Relaxed structures from a DFT study of the Si vacancy at the Si core of the basal 30° Shockley partial in SiC (P63mc)

They can include metastable forms and reference structures, such as a clean host or a free molecule. Learned potentials proposed many of the starting structures, and made any amorphous part.

The defect in the dipole's cell (C448Si447), relaxed in r2SCAN:
895
Lattice="19.1785 -20.1684 -0.681 18.2296 20.1684 0.7312 0 0 12.3107" pbc="T T T"
C 20.727 -0.306 0.016
Si 11.871 0.263 0.048
Si 17.153 0.311 0.035
Si 20.835 -2.193 0.134
C 15.402 -0.331 0.09
C 17.257 -17.958 0.189
Si 20.829 -17.332 0.192
C 20.883 -15.441 0.248
C 20.907 -5.346 0.239
Si 19.114 -4.726 0.229
C 19.066 -2.83 0.16
C 24.503 -2.738 0.178
Si 15.498 -2.22 0.196
Si 26.313 -2.046 0.201
C 15.544 -15.438 0.294
Si 19.109 -14.81 0.262
C 19.139 -12.914 0.294
C 24.501 -12.924 0.311
Si 15.581 -12.293 0.334
Si 20.924 -12.288 0.292
C 15.592 -10.408 0.332
C 20.934 -10.395 0.302
Si 17.369 -9.774 0.305
Si 22.716 -9.756 0.319
C 17.364 -7.88 0.286
C 22.712 -7.852 0.311
Si 15.585 -7.263 0.302
Si 20.924 -7.238 0.281
C 15.567 -5.377 0.274
C 26.302 -5.275 0.338
Si 13.786 -4.758 0.315
Si 24.507 -4.657 0.267
C 13.747 -2.865 0.278
Si 10.252 -2.319 0.339
C 13.801 -12.911 0.378
C 10.257 -10.394 0.438
C 26.29 -10.398 0.376
Si 12.037 -9.779 0.386
Si 28.072 -9.763 0.44
C 12.035 -7.897 0.363
Si 10.255 -7.288 0.423
Si 26.293 -7.195 0.376
C 10.251 -5.416 0.425
C 27.497 0.736 0.371
C 28.071 -7.848 0.459
Si 8.481 -4.786 0.498
Si 29.881 -4.658 0.494
C 8.488 -2.907 0.535
C 29.91 -2.718 0.527
C 31.659 -5.331 0.572
Si 4.997 -2.221 0.647
Si 31.719 -2.158 0.647
Si 8.666 0.247 0.591
C 3.218 -2.844 0.659
C 5.069 -0.327 0.745
C 31.729 -0.26 0.777
Si 3.319 0.313 0.772
Si 35.399 0.321 0.824
Si 29.908 0.446 0.92
C 3.42 2.203 0.869
Si 7.048 2.788 0.935
C 8.846 2.115 0.987
Si 33.726 2.842 0.964
C 7.088 4.686 0.992
Si 5.301 5.34 0.961
Si 7.112 7.864 1.035
C 30.168 2.293 1.075
Si 10.698 5.297 1.119
Si 32.008 5.365 1.087
C 10.69 7.212 1.118
Si 28.454 3.011 1.202
C 28.474 4.848 1.196
C 26.702 7.304 1.249
Si 12.473 7.853 1.2
Si 28.484 7.901 1.188
C 12.464 9.755 1.207
Si 24.927 10.399 1.235
C 24.93 12.28 1.228
Si 12.466 12.934 1.231
C 12.498 4.683 1.257
C 23.176 4.76 1.34
Si 16.078 5.349 1.329
Si 26.698 5.431 1.267
C 16.053 7.245 1.282
C 21.382 7.268 1.316
Si 17.828 7.876 1.305
Si 23.153 7.898 1.293
C 17.818 9.766 1.291
C 23.149 9.777 1.271
Si 14.247 10.393 1.254
Si 19.597 10.4 1.293
C 14.249 12.297 1.27
C 19.603 12.293 1.298
Si 17.827 12.916 1.302
Si 23.159 12.909 1.272
C 17.851 14.805 1.33
C 23.174 14.792 1.3
Si 16.079 15.439 1.323
Si 21.41 15.431 1.333
C 14.343 2.188 1.425
C 19.71 2.217 1.437
C 24.973 2.27 1.36
Si 12.525 2.785 1.354
Si 17.921 2.837 1.432
Si 23.211 2.875 1.396
C 17.866 4.726 1.363
Si 21.401 5.377 1.353
C 16.126 17.334 1.382
Si 17.915 17.964 1.405
C 23.359 -0.287 1.535
Si 19.818 0.323 1.54
Si 25.084 0.383 1.456
C 17.986 19.86 1.487
C 18.069 -0.321 1.578
Si 14.457 0.297 1.603
C 19.922 -17.959 1.715
Si 18.157 -17.33 1.736
C 16.402 -2.847 1.734
C 21.753 -2.814 1.691
Si 18.16 -2.209 1.687
Si 23.529 -2.165 1.684
C 12.667 -0.353 1.696
C 18.209 -15.44 1.796
Si 16.439 -14.808 1.833
Si 21.789 -14.814 1.796
C 21.818 -12.914 1.828
Si 18.249 -12.291 1.839
Si 23.606 -12.29 1.847
C 18.26 -10.402 1.843
Si 20.04 -9.766 1.837
C 20.035 -7.869 1.822
Si 18.251 -7.252 1.817
Si 23.606 -7.216 1.849
C 18.232 -5.364 1.78
C 23.599 -5.314 1.804
Si 16.447 -4.74 1.795
Si 21.796 -4.709 1.769
C 27.22 -2.706 1.811
Si 12.832 -2.236 1.81
C 16.467 -12.916 1.864
Si 12.922 -12.279 1.93
C 12.928 -10.401 1.917
C 23.612 -10.391 1.863
Si 14.703 -9.775 1.874
Si 25.396 -9.752 1.904
C 14.697 -7.884 1.852
C 25.394 -7.837 1.904
Si 12.915 -7.27 1.889
C 12.897 -5.382 1.871
Si 11.116 -4.761 1.947
Si 27.198 -4.636 1.888
Si 9.365 -9.777 1.986
C 9.364 -7.901 1.969
Si 7.59 -7.277 2.027
Si 28.97 -7.21 2.011
C 7.599 -5.401 2.047
C 28.981 -5.294 2.015
C 11.07 -2.834 1.952
Si 5.839 -4.75 2.104
Si 32.573 -4.707 2.131
Si 7.666 -2.26 2.116
Si 29.032 -2.122 2.108
C 5.876 -2.856 2.16
C 32.612 -2.804 2.187
Si 2.344 -2.208 2.208
Si 34.413 -2.195 2.24
C 7.825 -0.367 2.194
C 2.411 -0.313 2.287
C 34.467 -0.299 2.335
Si 0.655 0.319 2.306
Si 6.023 0.287 2.274
Si 27.582 0.608 2.318
Si 32.689 0.344 2.365
C 6.122 2.175 2.441
Si 4.34 2.821 2.426
C 29.186 -0.262 2.48
C 32.822 2.226 2.497
C 4.391 4.715 2.484
Si 9.781 2.727 2.618
Si 31.077 2.876 2.599
C 9.791 4.646 2.622
C 31.116 4.759 2.641
Si 8 5.311 2.555
C 8.008 7.224 2.579
Si 9.793 7.851 2.646
Si 29.363 5.426 2.726
C 29.372 7.299 2.724
C 9.788 9.758 2.668
Si 11.569 10.396 2.735
C 27.603 2.393 2.755
C 25.818 4.806 2.824
Si 13.396 5.328 2.798
C 13.376 7.231 2.755
C 24.039 7.288 2.833
Si 15.154 7.867 2.807
Si 25.814 7.908 2.793
C 15.143 9.761 2.8
C 20.486 9.772 2.832
C 25.815 9.78 2.769
Si 16.925 10.396 2.825
Si 22.262 10.403 2.815
C 11.57 12.307 2.756
C 16.929 12.294 2.836
C 22.268 12.292 2.813
Si 15.149 12.92 2.819
Si 20.495 12.916 2.838
C 15.171 14.814 2.844
C 11.608 2.134 2.896
Si 25.838 2.938 2.859
C 15.192 4.712 2.868
C 20.525 4.738 2.904
Si 18.745 5.362 2.895
Si 24.047 5.405 2.863
C 18.72 7.256 2.852
Si 20.492 7.887 2.851
C 20.516 14.802 2.865
Si 18.748 15.437 2.878
C 18.791 17.331 2.933
C 26.048 -0.225 2.997
C 17.041 2.205 2.981
C 22.35 2.235 2.951
Si 15.242 2.823 2.953
Si 20.574 2.85 2.966
C 15.41 -0.336 3.134
C 20.709 -0.309 3.099
Si 17.157 0.31 3.093
Si 22.454 0.341 3.058
C 19.061 -2.833 3.239
Si 20.828 -2.196 3.212
C 17.255 -17.958 3.264
Si 20.829 -17.333 3.267
C 20.883 -15.442 3.325
Si 19.108 -14.81 3.34
C 15.568 -5.378 3.349
C 20.905 -5.349 3.316
Si 19.113 -4.728 3.307
Si 24.488 -4.679 3.347
C 13.748 -2.869 3.335
C 24.459 -2.776 3.259
Si 15.498 -2.224 3.261
Si 26.243 -2.101 3.273
Si 11.795 0.253 3.297
C 15.544 -15.438 3.373
C 19.138 -12.914 3.372
C 24.499 -12.921 3.388
Si 15.582 -12.292 3.412
Si 20.924 -12.288 3.369
C 15.593 -10.407 3.407
C 20.933 -10.396 3.379
Si 17.37 -9.773 3.383
Si 22.716 -9.758 3.395
C 12.036 -7.897 3.441
C 17.365 -7.88 3.362
C 22.712 -7.854 3.385
Si 15.586 -7.264 3.38
Si 20.923 -7.24 3.358
C 26.289 -5.292 3.417
Si 13.787 -4.761 3.388
C 13.803 -12.906 3.461
C 10.257 -10.391 3.519
C 26.289 -10.399 3.452
Si 12.038 -9.779 3.463
Si 28.072 -9.763 3.515
C 28.071 -7.848 3.532
Si 10.255 -7.29 3.493
Si 26.289 -7.204 3.454
C 10.25 -5.419 3.496
C 31.671 -5.343 3.649
Si 8.478 -4.792 3.587
Si 29.893 -4.688 3.593
C 8.476 -2.918 3.646
C 29.93 -2.789 3.646
Si 10.231 -2.318 3.599
C 3.219 -2.843 3.73
Si 4.998 -2.221 3.715
Si 31.737 -2.18 3.743
C 5.078 -0.326 3.788
Si 3.323 0.312 3.827
Si 8.594 0.262 3.84
C 31.825 -0.287 3.91
Si 35.395 0.322 3.894
C 3.422 2.203 3.943
Si 30.069 0.364 4.009
Si 7.034 2.803 4.019
Si 33.725 2.843 4.042
Si 5.297 5.345 4.04
C 8.811 2.138 4.083
C 30.19 2.247 4.137
C 7.08 4.696 4.071
Si 7.111 7.864 4.112
C 10.22 -0.507 4.16
Si 10.7 5.297 4.193
Si 32.012 5.374 4.171
C 10.691 7.212 4.194
Si 28.463 2.937 4.268
C 12.504 4.687 4.328
C 28.479 4.81 4.276
Si 26.706 5.423 4.344
C 26.706 7.3 4.326
Si 12.473 7.853 4.277
Si 28.484 7.907 4.271
C 12.465 9.754 4.283
Si 14.249 10.391 4.332
Si 24.927 10.401 4.315
C 14.252 12.293 4.348
C 24.93 12.282 4.306
Si 12.472 12.928 4.308
Si 23.159 12.91 4.348
C 24.992 2.27 4.417
Si 12.539 2.795 4.426
C 17.864 4.725 4.442
C 23.178 4.758 4.416
Si 16.076 5.348 4.407
Si 21.402 5.376 4.43
C 16.052 7.245 4.359
C 21.382 7.267 4.393
Si 17.828 7.876 4.383
Si 23.152 7.9 4.372
C 17.818 9.766 4.368
C 23.149 9.779 4.35
Si 19.596 10.4 4.371
C 19.603 12.294 4.376
Si 17.827 12.916 4.38
C 17.85 14.806 4.406
C 23.175 14.793 4.372
Si 16.078 15.441 4.397
Si 21.41 15.432 4.407
Si 25.114 0.379 4.509
C 14.36 2.19 4.497
C 19.705 2.216 4.519
Si 17.917 2.835 4.513
Si 23.22 2.871 4.466
C 16.123 17.338 4.451
Si 17.914 17.964 4.478
C 23.367 -0.283 4.599
Si 19.805 0.32 4.622
C 17.982 19.86 4.558
C 18.049 -0.321 4.66
Si 14.543 0.296 4.666
C 19.924 -17.961 4.792
Si 18.156 -17.333 4.814
Si 21.791 -4.713 4.848
C 16.391 -2.844 4.813
C 21.742 -2.817 4.77
Si 18.152 -2.21 4.766
Si 23.513 -2.168 4.761
C 12.852 -0.368 4.753
C 18.208 -15.443 4.874
Si 16.437 -14.812 4.913
Si 21.785 -14.811 4.874
C 16.465 -12.918 4.944
C 21.815 -12.913 4.906
Si 18.248 -12.292 4.918
Si 23.605 -12.291 4.926
C 18.259 -10.403 4.921
C 23.61 -10.393 4.942
Si 20.039 -9.767 4.916
C 14.708 -7.898 4.93
C 20.034 -7.87 4.9
Si 18.25 -7.253 4.895
Si 23.602 -7.225 4.928
C 12.931 -5.422 4.949
C 18.229 -5.364 4.859
C 23.59 -5.33 4.884
Si 16.442 -4.739 4.873
C 27.198 -2.726 4.881
Si 12.879 -2.263 4.884
Si 12.921 -12.284 5.012
C 12.929 -10.404 4.997
Si 14.707 -9.782 4.953
Si 25.395 -9.757 4.982
C 9.366 -7.894 5.049
C 25.392 -7.844 4.983
Si 12.932 -7.29 4.968
Si 11.157 -4.84 5.022
Si 27.191 -4.654 4.963
C 11.171 -3.01 5.022
Si 9.367 -9.775 5.067
Si 7.589 -7.279 5.107
Si 28.967 -7.224 5.09
C 7.591 -5.406 5.128
C 28.976 -5.321 5.097
Si 5.829 -4.756 5.183
Si 32.584 -4.724 5.21
C 5.843 -2.869 5.24
Si 7.602 -2.252 5.198
Si 29.02 -2.147 5.187
C 32.635 -2.828 5.268
Si 2.352 -2.208 5.284
Si 34.43 -2.203 5.32
C 7.613 -0.358 5.294
C 2.429 -0.313 5.361
C 34.513 -0.308 5.422
Si 0.663 0.317 5.38
Si 5.926 0.303 5.365
C 29.151 -0.267 5.517
Si 32.758 0.326 5.451
C 6.098 2.189 5.521
Si 4.329 2.832 5.505
C 32.837 2.215 5.578
C 4.385 4.722 5.562
Si 8.001 5.311 5.632
Si 9.799 2.74 5.685
Si 31.085 2.855 5.668
C 9.796 4.653 5.699
C 31.117 4.742 5.717
C 8.007 7.224 5.657
Si 9.793 7.849 5.723
C 9.788 9.756 5.745
C 27.586 2.376 5.813
Si 29.365 5.415 5.796
C 13.374 7.228 5.834
C 29.373 7.291 5.8
C 25.816 9.779 5.847
Si 11.57 10.392 5.811
C 11.571 12.3 5.832
C 10.245 -0.516 5.901
Si 25.834 2.932 5.926
C 15.191 4.711 5.949
C 25.818 4.801 5.899
Si 13.394 5.325 5.879
Si 24.049 5.403 5.939
C 18.722 7.255 5.929
C 24.04 7.287 5.91
Si 15.154 7.864 5.885
Si 20.494 7.885 5.929
Si 25.816 7.905 5.87
C 15.144 9.758 5.877
C 20.486 9.771 5.91
Si 16.926 10.393 5.903
Si 22.263 10.404 5.893
C 16.933 12.29 5.913
C 22.269 12.293 5.891
Si 15.154 12.914 5.896
Si 20.496 12.916 5.915
C 15.18 14.807 5.922
C 20.518 14.803 5.942
C 11.639 2.153 5.956
C 22.362 2.232 6.026
Si 15.239 2.821 6.034
Si 20.581 2.848 6.042
C 20.528 4.737 5.981
Si 18.747 5.361 5.973
Si 18.75 15.437 5.954
C 18.796 17.332 6.007
C 25.948 -0.282 6.056
Si 22.464 0.338 6.128
Si 27.589 0.554 6.148
C 17.039 2.205 6.064
C 15.403 -0.332 6.247
C 20.716 -0.311 6.175
Si 11.871 0.263 6.203
Si 17.156 0.31 6.193
C 17.259 -17.962 6.346
Si 20.828 -17.334 6.347
C 19.06 -2.833 6.316
C 24.437 -2.798 6.336
Si 20.826 -2.198 6.291
Si 26.212 -2.137 6.341
C 20.882 -15.443 6.403
Si 19.108 -14.811 6.418
Si 20.924 -12.289 6.447
C 17.365 -7.882 6.442
Si 20.923 -7.242 6.437
C 15.567 -5.378 6.431
C 20.904 -5.351 6.395
Si 19.112 -4.728 6.385
Si 24.478 -4.693 6.424
C 13.748 -2.865 6.434
Si 15.499 -2.221 6.352
C 15.542 -15.447 6.456
C 13.797 -12.926 6.544
C 19.139 -12.915 6.45
C 24.5 -12.925 6.466
Si 15.578 -12.299 6.493
C 15.59 -10.412 6.488
C 20.933 -10.397 6.457
C 26.287 -10.402 6.531
Si 12.036 -9.783 6.543
Si 17.368 -9.776 6.462
Si 22.715 -9.759 6.475
C 12.034 -7.899 6.519
C 22.711 -7.857 6.466
Si 15.585 -7.265 6.459
Si 26.288 -7.211 6.532
C 26.284 -5.301 6.495
Si 13.786 -4.759 6.471
Si 10.252 -2.32 6.494
C 10.258 -10.402 6.598
Si 28.071 -9.769 6.593
C 28.068 -7.859 6.611
Si 10.255 -7.289 6.58
C 10.252 -5.416 6.581
C 31.678 -5.359 6.725
Si 8.481 -4.786 6.653
Si 29.899 -4.711 6.663
C 8.488 -2.907 6.691
C 29.946 -2.818 6.704
Si 8.666 0.247 6.746
C 3.217 -2.844 6.814
Si 4.996 -2.221 6.802
Si 31.757 -2.205 6.813
C 5.068 -0.327 6.9
Si 3.318 0.312 6.926
C 31.876 -0.312 6.972
Si 35.415 0.317 6.977
C 3.419 2.203 7.024
Si 30.138 0.323 7.061
C 8.846 2.115 7.142
Si 7.048 2.788 7.09
Si 33.726 2.834 7.126
C 7.088 4.686 7.147
Si 5.3 5.339 7.116
C 30.192 2.217 7.208
Si 7.11 7.862 7.19
Si 28.474 2.955 7.339
Si 10.698 5.296 7.274
Si 32.001 5.345 7.258
C 10.69 7.212 7.273
C 12.498 4.683 7.412
C 28.483 4.811 7.351
Si 26.707 5.415 7.419
C 16.053 7.244 7.437
C 26.706 7.292 7.403
Si 12.473 7.852 7.355
Si 28.486 7.89 7.352
C 12.465 9.752 7.361
C 17.819 9.764 7.445
C 23.149 9.776 7.428
Si 14.25 10.387 7.409
Si 19.597 10.399 7.449
Si 24.927 10.397 7.394
C 14.256 12.287 7.425
C 24.929 12.279 7.385
Si 12.475 12.917 7.386
Si 23.159 12.908 7.428
C 25.001 2.254 7.496
Si 12.525 2.784 7.51
Si 23.228 2.867 7.546
C 17.868 4.725 7.519
C 23.183 4.754 7.493
Si 16.079 5.348 7.484
Si 21.405 5.373 7.508
C 21.384 7.265 7.471
Si 17.829 7.875 7.46
Si 23.154 7.897 7.45
C 19.605 12.292 7.453
Si 17.83 12.914 7.457
C 17.855 14.803 7.483
C 23.174 14.792 7.455
Si 16.085 15.435 7.476
Si 21.41 15.431 7.487
C 16.137 17.33 7.529
Si 25.082 0.355 7.608
C 14.343 2.188 7.58
C 19.714 2.216 7.596
Si 17.923 2.836 7.59
Si 17.923 17.962 7.556
C 17.997 19.857 7.638
C 18.074 -0.321 7.74
C 23.354 -0.296 7.695
Si 19.826 0.321 7.705
Si 18.161 -2.21 7.846
Si 23.512 -2.179 7.844
Si 14.458 0.297 7.759
C 19.923 -17.961 7.872
Si 18.158 -17.333 7.894
C 18.233 -5.364 7.938
Si 21.79 -4.714 7.928
C 16.403 -2.847 7.891
C 21.74 -2.82 7.851
C 27.209 -2.732 7.947
C 12.667 -0.353 7.851
C 18.21 -15.444 7.952
Si 16.44 -14.813 7.99
Si 21.789 -14.815 7.951
C 16.468 -12.92 8.02
C 21.817 -12.915 7.983
Si 18.249 -12.293 7.995
Si 23.605 -12.291 8.003
C 18.26 -10.404 7.998
C 23.611 -10.392 8.02
Si 14.7 -9.78 8.03
Si 20.04 -9.766 7.994
C 14.695 -7.887 8.007
C 20.035 -7.869 7.979
Si 12.915 -7.271 8.045
Si 18.251 -7.253 7.974
Si 23.603 -7.225 8.01
C 12.897 -5.383 8.027
C 23.59 -5.33 7.969
Si 16.448 -4.741 7.951
Si 27.194 -4.66 8.037
Si 12.833 -2.236 7.965
Si 12.915 -12.295 8.09
C 12.924 -10.413 8.074
Si 9.364 -9.781 8.142
Si 25.396 -9.756 8.062
C 9.363 -7.904 8.125
C 25.393 -7.842 8.066
Si 11.117 -4.761 8.103
C 11.071 -2.834 8.108
Si 7.59 -7.278 8.183
Si 28.967 -7.233 8.165
C 7.599 -5.402 8.203
C 28.977 -5.335 8.169
Si 29.056 -2.199 8.235
Si 5.839 -4.75 8.26
Si 32.592 -4.739 8.286
C 5.875 -2.856 8.316
C 32.656 -2.848 8.336
Si 7.665 -2.26 8.272
C 7.824 -0.367 8.349
Si 2.345 -2.209 8.364
Si 34.442 -2.21 8.395
C 2.412 -0.314 8.443
Si 6.021 0.287 8.429
C 34.523 -0.317 8.502
Si 0.658 0.317 8.464
Si 32.764 0.307 8.535
Si 27.646 0.529 8.504
C 29.267 -0.345 8.579
C 6.122 2.175 8.596
Si 4.339 2.82 8.581
C 4.391 4.714 8.64
C 32.833 2.194 8.663
Si 7.999 5.31 8.711
C 8.007 7.223 8.735
Si 9.78 2.727 8.773
Si 31.063 2.782 8.774
C 9.79 4.645 8.777
C 31.104 4.693 8.814
Si 9.792 7.849 8.801
C 9.787 9.755 8.824
C 27.62 2.337 8.904
Si 29.352 5.367 8.899
C 13.376 7.229 8.911
C 29.369 7.26 8.888
Si 25.819 7.895 8.949
C 25.816 9.771 8.926
Si 11.571 10.389 8.89
C 11.573 12.295 8.91
Si 25.859 2.914 9.006
C 15.192 4.712 9.024
C 25.829 4.785 8.974
Si 13.396 5.328 8.953
Si 24.056 5.394 9.016
C 18.722 7.254 9.007
C 24.043 7.279 8.988
Si 15.155 7.864 8.963
Si 20.494 7.884 9.007
C 15.146 9.756 8.955
C 20.486 9.77 8.987
Si 16.927 10.391 8.981
Si 22.262 10.402 8.971
C 16.936 12.287 8.991
C 22.268 12.29 8.969
Si 15.158 12.909 8.974
Si 20.496 12.914 8.993
C 15.187 14.799 8.999
C 20.517 14.801 9.021
Si 18.749 15.435 9.034
C 11.607 2.134 9.051
C 17.042 2.205 9.137
C 22.37 2.232 9.106
Si 15.242 2.822 9.108
Si 20.586 2.847 9.121
C 20.531 4.735 9.059
Si 18.748 5.36 9.051
C 18.792 17.329 9.089
C 26.071 -0.246 9.151
Si 22.491 0.34 9.23
C 15.411 -0.335 9.291
C 20.733 -0.307 9.268
Si 17.159 0.31 9.25
C 17.26 -17.963 9.424
Si 20.83 -17.334 9.423
C 19.066 -2.83 9.399
C 24.464 -2.781 9.41
Si 15.499 -2.224 9.417
Si 20.834 -2.195 9.375
Si 26.251 -2.108 9.417
C 15.546 -15.445 9.528
C 20.884 -15.443 9.481
Si 19.109 -14.811 9.495
C 19.14 -12.915 9.527
C 24.498 -12.921 9.544
Si 20.925 -12.288 9.524
C 20.934 -10.396 9.535
Si 17.368 -9.775 9.538
C 17.364 -7.881 9.518
C 22.712 -7.854 9.548
Si 15.585 -7.265 9.535
Si 20.924 -7.239 9.517
C 15.568 -5.379 9.505
C 20.906 -5.348 9.478
Si 13.787 -4.761 9.543
Si 19.114 -4.726 9.465
Si 24.489 -4.679 9.502
C 13.749 -2.869 9.491
Si 11.795 0.253 9.452
C 13.802 -12.922 9.613
Si 15.581 -12.297 9.566
C 15.591 -10.411 9.562
C 26.289 -10.4 9.61
Si 12.035 -9.783 9.617
Si 22.716 -9.758 9.554
C 12.034 -7.899 9.596
Si 10.254 -7.291 9.647
Si 26.292 -7.202 9.614
C 26.294 -5.285 9.578
C 10.255 -10.399 9.672
Si 28.072 -9.767 9.673
C 28.07 -7.854 9.692
C 10.25 -5.419 9.651
Si 8.478 -4.792 9.742
Si 29.909 -4.733 9.732
C 29.982 -2.87 9.744
C 31.687 -5.368 9.804
C 8.476 -2.918 9.801
Si 10.231 -2.318 9.754
C 3.218 -2.844 9.886
Si 4.998 -2.221 9.871
Si 31.784 -2.233 9.877
C 5.078 -0.326 9.944
C 31.889 -0.349 10.049
Si 3.323 0.312 9.985
Si 8.593 0.262 9.995
Si 35.407 0.315 10.063
C 3.423 2.202 10.099
Si 30.093 0.115 10.19
C 8.811 2.138 10.239
Si 7.034 2.803 10.175
Si 33.728 2.835 10.201
C 7.08 4.696 10.227
Si 5.297 5.344 10.195
C 10.219 -0.507 10.315
Si 10.7 5.296 10.348
Si 32.008 5.352 10.326
C 10.69 7.212 10.35
Si 7.11 7.862 10.268
C 30.164 2.087 10.351
Si 12.473 7.851 10.433
Si 28.484 7.894 10.425
C 12.466 9.752 10.44
Si 28.441 2.793 10.486
C 12.503 4.687 10.483
C 28.467 4.715 10.463
Si 26.71 5.388 10.504
C 16.052 7.244 10.515
C 21.385 7.265 10.549
C 26.711 7.276 10.483
Si 17.828 7.875 10.538
Si 23.155 7.895 10.527
C 17.818 9.764 10.524
C 23.15 9.775 10.505
Si 14.251 10.385 10.487
Si 19.597 10.398 10.527
Si 24.927 10.398 10.468
C 14.259 12.283 10.503
C 19.604 12.292 10.531
C 24.93 12.28 10.46
Si 12.48 12.912 10.464
Si 17.829 12.913 10.536
Si 23.159 12.909 10.503
C 23.175 14.792 10.528
C 25.02 2.276 10.576
Si 12.538 2.795 10.581
Si 23.238 2.867 10.622
C 17.866 4.724 10.597
C 23.186 4.753 10.571
Si 16.077 5.347 10.562
Si 21.407 5.373 10.586
C 17.854 14.803 10.563
Si 16.082 15.434 10.557
Si 21.41 15.431 10.563
C 16.131 17.329 10.616
Si 17.919 17.961 10.639
Si 25.23 0.401 10.708
C 14.359 2.19 10.652
C 19.709 2.216 10.672
Si 17.92 2.835 10.667
C 17.992 19.857 10.723
C 18.053 -0.319 10.816
C 23.449 -0.272 10.785
Si 14.541 0.296 10.821
Si 19.812 0.321 10.78
C 19.926 -17.961 10.949
C 21.763 -2.806 10.93
Si 18.154 -2.208 10.923
Si 23.545 -2.156 10.922
C 12.851 -0.368 10.908
Si 18.159 -17.332 10.971
C 18.211 -15.442 11.029
Si 21.786 -14.81 11.03
C 18.229 -5.363 11.015
C 23.6 -5.315 11.048
Si 16.442 -4.739 11.029
Si 21.8 -4.705 11.006
C 16.392 -2.843 10.969
C 27.246 -2.663 11.016
Si 12.878 -2.263 11.039
Si 16.44 -14.811 11.065
C 16.468 -12.917 11.097
C 21.816 -12.912 11.061
Si 18.249 -12.291 11.072
Si 23.606 -12.29 11.081
C 12.927 -10.405 11.149
C 18.26 -10.403 11.076
C 23.612 -10.391 11.098
Si 14.706 -9.783 11.107
Si 20.039 -9.766 11.071
Si 25.396 -9.753 11.139
C 14.707 -7.898 11.084
C 20.033 -7.869 11.056
C 25.395 -7.838 11.142
Si 12.932 -7.29 11.122
Si 18.249 -7.252 11.051
Si 23.606 -7.216 11.089
C 12.931 -5.422 11.103
Si 27.214 -4.625 11.114
Si 12.92 -12.285 11.16
Si 9.366 -9.775 11.218
C 9.366 -7.894 11.202
Si 28.968 -7.221 11.248
C 28.982 -5.314 11.249
Si 11.157 -4.84 11.177
C 11.17 -3.01 11.177
Si 29.114 -2.074 11.196
Si 7.589 -7.279 11.261
C 7.591 -5.406 11.283
Si 5.829 -4.756 11.338
Si 32.584 -4.727 11.372
C 5.843 -2.87 11.395
C 32.633 -2.836 11.436
Si 7.602 -2.252 11.354
Si 2.351 -2.209 11.442
C 7.613 -0.358 11.449
Si 34.425 -2.205 11.48
C 2.43 -0.313 11.52
Si 0.665 0.317 11.542
Si 5.926 0.303 11.521
C 34.499 -0.309 11.589
Si 32.734 0.324 11.607
C 6.098 2.189 11.677
C 32.832 2.212 11.733
Si 4.329 2.832 11.661
C 4.385 4.722 11.718
Si 9.799 2.74 11.84
Si 31.073 2.831 11.83
Si 8.001 5.311 11.788
C 8.008 7.224 11.813
C 9.796 4.653 11.854
C 31.114 4.728 11.867
Si 29.362 5.401 11.947
C 29.373 7.282 11.95
Si 9.793 7.85 11.879
C 9.788 9.757 11.903
Si 13.394 5.325 12.034
C 13.374 7.228 11.99
Si 15.154 7.864 12.042
Si 25.817 7.901 12.022
C 15.144 9.758 12.035
C 25.816 9.776 11.999
Si 11.57 10.393 11.969
Si 22.263 10.403 12.047
C 11.571 12.301 11.989
C 22.269 12.292 12.046
C 10.245 -0.516 12.056
C 11.638 2.153 12.111
C 27.55 2.197 12.108
Si 25.832 2.909 12.116
C 15.19 4.712 12.105
C 20.529 4.737 12.135
C 25.825 4.784 12.064
Si 18.747 5.361 12.127
Si 24.052 5.395 12.096
C 18.722 7.255 12.085
C 24.043 7.281 12.066
Si 20.494 7.885 12.084
C 20.486 9.771 12.065
Si 16.926 10.393 12.059
C 16.933 12.29 12.069
Si 15.154 12.913 12.052
Si 20.496 12.915 12.071
C 15.18 14.804 12.08
C 20.518 14.803 12.098
Si 18.75 15.436 12.112
C 17.039 2.206 12.218
C 22.366 2.235 12.179
Si 15.238 2.822 12.188
Si 20.583 2.849 12.195
C 18.795 17.331 12.168
C 26.209 -0.132 12.293
Si 22.483 0.343 12.283
